Relaxed structures: Fd-3m YNi2(100) on Pnma IrGe(001)

3 cells of YNi2(100) on 4 of IrGe(001), with [001] along [010]; the film is strained by +4.4% and +0.0% in the plane and −1.9% along its normal. The learned potential PET-MAD placed the film on the substrate, for up to three pairs of terminations. DFT then relaxed up to 6 Å on each side of the interface, with the rest of the substrate held and the rest of the film rigid, and the same atoms of each slab alone.

The interface (32 Ge, 32 Ir, 42 Ni and 21 Y atoms), relaxed in r2SCAN+rVV10:
127
Lattice="-7.1016 0 0 -3.5508 -11.1195 0 0 0 38.4" pbc="T T F"
Ge -9.763 -9.455 7.453
Ge -6.212 -9.455 7.453
Ge -6.212 -3.895 7.453
Ge -2.662 -3.895 7.453
Ir -7.991 -11.098 8.159
Ir -4.441 -11.098 8.159
Ir -7.991 -5.538 8.159
Ir -4.441 -5.538 8.159
Ir -7.989 -8.296 8.595
Ir -4.438 -8.296 8.595
Ir -4.438 -2.736 8.595
Ir -0.887 -2.736 8.595
Ge -6.214 -6.641 9.42
Ge -2.663 -6.641 9.42
Ge -6.214 -1.081 9.42
Ge -2.663 -1.081 9.42
Ge -7.99 -10.025 10.393
Ge -4.439 -10.025 10.393
Ge -7.99 -4.465 10.393
Ge -4.439 -4.465 10.393
Ir -6.216 -8.337 11.204
Ir -2.665 -8.337 11.204
Ir -6.216 -2.777 11.204
Ir -2.665 -2.777 11.204
Ir -9.765 -11.114 11.722
Ir -6.215 -11.114 11.722
Ir -6.215 -5.554 11.722
Ir -2.664 -5.554 11.722
Ge -7.989 -7.277 12.554
Ge -4.439 -7.277 12.554
Ge -4.439 -1.717 12.554
Ge -0.888 -1.717 12.554
Ge -9.765 -9.402 13.527
Ge -6.214 -9.402 13.527
Ge -6.214 -3.842 13.527
Ge -2.663 -3.842 13.527
Ir -4.498 -11.107 14.323
Ir -7.912 -11.117 14.359
Ir -8.024 -5.57 14.375
Ir -4.431 -5.547 14.43
Ir -4.403 -8.298 14.831
Ir -8.039 -8.345 14.894
Ir -4.417 -2.777 14.877
Ir -0.9 -2.764 14.852
Ge -6.226 -6.77 15.625
Ge -6.2 -1.079 15.568
Ge -2.685 -6.681 15.8
Ge -2.657 -1.137 15.756
Ge -4.44 -9.983 16.525
Ge -8.056 -4.486 16.59
Ge -7.944 -9.99 16.694
Ge -4.351 -4.293 16.801
Ir -6.337 -2.778 17.415
Ir -6.118 -8.382 17.59
Ir -2.744 -8.349 17.746
Ir -6.191 -5.564 17.748
Ir -2.475 -2.785 17.699
Ir -6.281 -0.03 17.842
Ir -2.488 -0.034 18.049
Ir -2.671 -5.595 18.072
Ge -4.479 -1.977 18.795
Ge -7.948 -7.155 18.917
Ge -0.691 -1.521 18.962
Ge -4.243 -9.677 19.228
Y -4.657 -6.828 19.631
Y -7.865 -4.181 19.587
Y -7.994 -10.035 19.686
Ni -3.642 -4.174 20.667
Ni -7.075 -0.301 20.845
Ni -1.956 -6.059 20.922
Ni -5.43 -2.104 20.891
Ni -5.514 -9.5 21.063
Ni -7.202 -7.673 21.096
Y -2.625 -1.47 21.11
Y -2.87 -8.639 21.779
Y -6.145 -4.97 21.96
Ni -1.872 -4.084 22.484
Ni -7.209 -2.23 22.527
Ni -7.278 -9.609 22.628
Ni -3.655 -5.886 22.563
Ni -5.403 -0.26 22.562
Ni -5.428 -7.706 22.677
Y -4.394 -2.915 23.336
Y -4.668 -10.689 23.364
Y -8.119 -6.816 23.51
Ni -9.033 -9.606 24.329
Ni -3.653 -7.731 24.345
Ni -7.214 -4.008 24.307
Ni -1.871 -2.192 24.258
Ni -3.68 -0.322 24.301
Ni -5.412 -5.872 24.376
Y -6.322 -1.26 25.15
Y -6.299 -8.697 25.181
Y -2.808 -4.913 25.168
Ni -3.664 -9.589 26.037
Ni -8.991 -7.736 26.034
Ni -7.215 -5.883 26.037
Ni -5.44 -4.03 26.034
Ni -3.664 -2.176 26.037
Ni -1.889 -0.323 26.034
Y -8.102 -10.515 26.916
Y -4.551 -6.809 26.916
Y -1 -3.102 26.916
Ni -5.423 -9.605 27.777
Ni -7.229 -7.72 27.777
Ni -8.973 -5.898 27.777
Ni -3.678 -4.013 27.777
Ni -5.423 -2.192 27.777
Ni -0.127 -0.307 27.777
Y -2.776 -8.663 28.635
Y -6.327 -4.956 28.635
Y -2.777 -1.25 28.635
Ni -7.196 -9.572 29.439
Ni -5.46 -7.754 29.441
Ni -3.645 -5.865 29.439
Ni -1.909 -4.048 29.441
Ni -7.196 -2.159 29.439
Ni -5.46 -0.341 29.441
Y -4.554 -10.516 30.626
Y -8.105 -6.81 30.626
Y -4.554 -3.103 30.626
Ni -9.024 -9.564 30.958
Ni -3.632 -7.76 30.959
Ni -5.473 -5.857 30.958
Ni -7.183 -4.053 30.959
Ni -1.923 -2.151 30.958
Ni -3.632 -0.347 30.959

The strained slab of Fd-3m YNi2(100) alone (42 Ni and 21 Y atoms), relaxed in r2SCAN+rVV10:
63
Lattice="-7.1016 0 0 -3.5508 -11.1195 0 0 0 25.6" pbc="T T F"
Y -8.102 -6.818 6.794
Y -4.551 -6.813 7.827
Y -7.536 -10.966 8.235
Y -1.564 -2.663 8.232
Ni -5.283 -9.487 8.749
Ni -3.818 -4.143 8.748
Ni -5.44 -2.197 8.742
Ni -0.113 -0.313 8.743
Ni -7.114 -7.825 8.806
Ni -1.988 -5.806 8.804
Y -9.837 -8.787 9.572
Y -6.367 -4.842 9.574
Ni -5.383 -7.69 10.422
Ni -3.72 -5.94 10.422
Ni -7.164 -2.24 10.434
Ni -5.491 -0.27 10.434
Ni -7.257 -9.567 10.483
Ni -1.847 -4.063 10.48
Y -4.885 -10.911 11.001
Y -4.214 -2.715 10.997
Y -8.103 -6.815 11.341
Ni -9.044 -9.584 12.17
Ni -3.662 -7.745 12.167
Ni -5.444 -5.888 12.167
Ni -7.164 -4.048 12.17
Ni -1.806 -2.253 12.24
Ni -3.747 -0.258 12.241
Y -6.232 -8.719 12.997
Y -2.875 -4.91 12.995
Y -6.327 -1.257 12.996
Ni -3.666 -9.596 13.879
Ni -8.992 -7.743 13.876
Ni -7.216 -5.89 13.879
Ni -5.442 -4.037 13.876
Ni -3.666 -2.183 13.879
Ni -1.891 -0.33 13.876
Y -8.103 -10.522 14.757
Y -4.553 -6.816 14.757
Y -1.002 -3.109 14.757
Ni -5.424 -9.612 15.618
Ni -7.23 -7.727 15.618
Ni -8.975 -5.905 15.618
Ni -3.679 -4.02 15.618
Ni -5.424 -2.199 15.618
Ni -0.129 -0.314 15.618
Y -2.778 -8.67 16.477
Y -6.329 -4.963 16.477
Y -2.778 -1.257 16.477
Ni -7.197 -9.579 17.28
Ni -5.462 -7.761 17.282
Ni -3.647 -5.872 17.28
Ni -1.911 -4.055 17.282
Ni -7.197 -2.166 17.28
Ni -5.462 -0.348 17.282
Y -4.555 -10.523 18.468
Y -8.106 -6.817 18.468
Y -4.555 -3.11 18.468
Ni -9.026 -9.57 18.8
Ni -3.633 -7.767 18.8
Ni -5.475 -5.864 18.8
Ni -7.184 -4.06 18.8
Ni -1.924 -2.158 18.8
Ni -3.633 -0.354 18.8

The interface (32 Ge, 32 Ir, 42 Ni and 21 Y atoms), relaxed in r2SCAN+rVV10:
127
Lattice="-7.1016 0 0 -3.5508 -11.1195 0 0 0 38.4" pbc="T T F"
Ge -9.763 -9.455 7.301
Ge -6.212 -9.455 7.301
Ge -6.212 -3.895 7.301
Ge -2.662 -3.895 7.301
Ir -7.991 -11.098 8.006
Ir -4.441 -11.098 8.006
Ir -7.991 -5.538 8.006
Ir -4.441 -5.538 8.006
Ir -7.989 -8.296 8.443
Ir -4.438 -8.296 8.443
Ir -4.438 -2.736 8.443
Ir -0.887 -2.736 8.443
Ge -6.214 -6.641 9.268
Ge -2.663 -6.641 9.268
Ge -6.214 -1.081 9.268
Ge -2.663 -1.081 9.268
Ge -7.99 -10.025 10.241
Ge -4.439 -10.025 10.241
Ge -7.99 -4.465 10.241
Ge -4.439 -4.465 10.241
Ir -6.216 -8.337 11.052
Ir -2.665 -8.337 11.052
Ir -6.216 -2.777 11.052
Ir -2.665 -2.777 11.052
Ir -9.765 -11.114 11.57
Ir -6.215 -11.114 11.57
Ir -6.215 -5.554 11.57
Ir -2.664 -5.554 11.57
Ge -7.989 -7.277 12.402
Ge -4.439 -7.277 12.402
Ge -4.439 -1.717 12.402
Ge -0.888 -1.717 12.402
Ge -9.765 -9.402 13.374
Ge -6.214 -9.402 13.374
Ge -6.214 -3.842 13.374
Ge -2.663 -3.842 13.374
Ir -7.987 -11.094 14.173
Ir -7.959 -5.561 14.213
Ir -4.454 -5.54 14.171
Ir -0.948 -0.039 14.254
Ir -4.436 -8.369 14.72
Ir -7.971 -8.315 14.702
Ir -4.431 -2.763 14.689
Ir -0.909 -2.794 14.753
Ge -2.679 -6.686 15.445
Ge -6.168 -6.65 15.543
Ge -6.195 -1.136 15.469
Ge -2.755 -1.07 15.619
Ge -4.468 -4.445 16.442
Ge -4.444 -10.145 16.536
Ge -8.051 -9.875 16.51
Ge -7.954 -4.507 16.526
Ir -5.861 -8.346 17.323
Ir -2.781 -8.337 17.356
Ir -6.203 -2.819 17.385
Ir -2.981 -2.743 17.491
Ir -2.752 -5.603 17.685
Ir -6.156 -0.084 17.756
Ir -6.069 -5.563 17.903
Ir -6.592 -11.064 17.985
Ge -7.799 -7.353 18.226
Ge -1.079 -1.428 18.272
Ge -4.361 -1.614 19.178
Ge -4.289 -8.118 19.282
Y -8.288 -4.078 19.442
Ni -5.242 -3.789 19.631
Ni -4.78 -10.667 19.767
Ni -6.595 -9.099 19.763
Ni -3.769 -5.696 19.902
Ni -6.629 -1.783 19.863
Ni -9.047 -7.197 20
Y -9.212 -10.058 20.206
Y -6.165 -6.361 20.723
Ni -6.84 -10.877 21.488
Ni -4.975 -1.58 21.542
Ni -5.016 -9.071 21.586
Ni -6.765 -3.582 21.642
Ni -3.451 -7.263 21.734
Ni -8.705 -5.501 21.721
Y -3.96 -4.122 22.112
Y -0.822 -0.953 22.072
Y -7.846 -8.294 22.462
Ni -8.67 -10.97 23.24
Ni -3.327 -9.161 23.298
Ni -5.179 -7.272 23.347
Ni -6.863 -5.408 23.333
Ni -1.491 -3.555 23.311
Ni -3.329 -1.629 23.33
Y -5.915 -10.104 24.082
Y -2.536 -6.28 24.139
Y -5.991 -2.603 24.101
Ni -10.431 -10.969 25.005
Ni -8.656 -9.116 25.002
Ni -6.88 -7.262 25.005
Ni -5.105 -5.409 25.002
Ni -3.329 -3.556 25.005
Ni -1.555 -1.703 25.002
Y -4.217 -8.188 25.874
Y -7.768 -4.481 25.874
Y -4.217 -0.775 25.874
Ni -5.107 -10.968 26.735
Ni -6.876 -9.115 26.736
Ni -8.657 -7.261 26.735
Ni -3.325 -5.409 26.736
Ni -5.107 -3.555 26.735
Ni -6.876 -1.702 26.736
Y -9.542 -10.041 27.581
Y -5.992 -6.335 27.581
Y -2.441 -2.628 27.581
Ni -6.86 -10.938 28.511
Ni -5.126 -9.149 28.514
Ni -3.309 -7.231 28.511
Ni -8.677 -5.442 28.514
Ni -6.86 -3.525 28.511
Ni -5.126 -1.736 28.514
Y -7.766 -8.19 29.276
Y -4.215 -4.484 29.276
Y -0.664 -0.777 29.276
Ni -8.684 -10.968 30.097
Ni -3.295 -9.111 30.096
Ni -5.133 -7.262 30.097
Ni -6.846 -5.404 30.096
Ni -1.583 -3.555 30.097
Ni -3.295 -1.698 30.096
Y -5.992 -10.046 31.099
Y -2.441 -6.339 31.099
Y -5.992 -2.633 31.099

The strained slab of Fd-3m YNi2(100) alone (42 Ni and 21 Y atoms), relaxed in r2SCAN+rVV10:
63
Lattice="-7.1016 0 0 -3.5508 -11.1195 0 0 0 25.6" pbc="T T F"
Ni -5.103 -10.959 7.288
Ni -6.906 -9.114 7.289
Ni -8.654 -7.252 7.288
Ni -3.355 -5.408 7.289
Ni -5.103 -3.546 7.288
Ni -6.906 -1.702 7.289
Y -9.556 -10.036 7.582
Y -6.005 -6.33 7.582
Y -2.454 -2.623 7.582
Ni -6.913 -10.989 8.806
Ni -5.096 -9.084 8.806
Ni -3.362 -7.283 8.806
Ni -8.646 -5.378 8.806
Ni -6.913 -3.576 8.806
Ni -5.096 -1.671 8.806
Y -7.78 -8.184 9.601
Y -4.229 -4.477 9.601
Y -0.678 -0.77 9.601
Ni -8.666 -10.96 10.466
Ni -3.343 -9.114 10.466
Ni -5.115 -7.254 10.466
Ni -6.894 -5.408 10.466
Ni -1.564 -3.547 10.466
Ni -3.343 -1.701 10.466
Y -6.004 -10.037 11.358
Y -2.453 -6.33 11.358
Y -6.004 -2.623 11.358
Ni -10.443 -10.964 12.216
Ni -8.668 -9.111 12.213
Ni -6.892 -7.257 12.216
Ni -5.117 -5.404 12.213
Ni -3.341 -3.551 12.216
Ni -1.566 -1.698 12.213
Y -4.229 -8.183 13.085
Y -7.779 -4.476 13.085
Y -4.229 -0.77 13.085
Ni -5.118 -10.963 13.946
Ni -6.887 -9.11 13.947
Ni -8.669 -7.257 13.946
Ni -3.336 -5.404 13.947
Ni -5.118 -3.55 13.946
Ni -6.887 -1.697 13.947
Y -9.554 -10.036 14.792
Y -6.003 -6.33 14.792
Y -2.452 -2.623 14.792
Ni -6.872 -10.933 15.722
Ni -5.137 -9.144 15.725
Ni -3.321 -7.226 15.722
Ni -8.688 -5.437 15.725
Ni -6.872 -3.52 15.722
Ni -5.137 -1.731 15.725
Y -7.778 -8.185 16.487
Y -4.227 -4.479 16.487
Y -0.676 -0.772 16.487
Ni -8.696 -10.963 17.308
Ni -3.306 -9.106 17.307
Ni -5.145 -7.257 17.308
Ni -6.857 -5.399 17.307
Ni -1.594 -3.55 17.308
Ni -3.306 -1.693 17.307
Y -6.004 -10.041 18.309
Y -2.453 -6.335 18.309
Y -6.004 -2.628 18.309
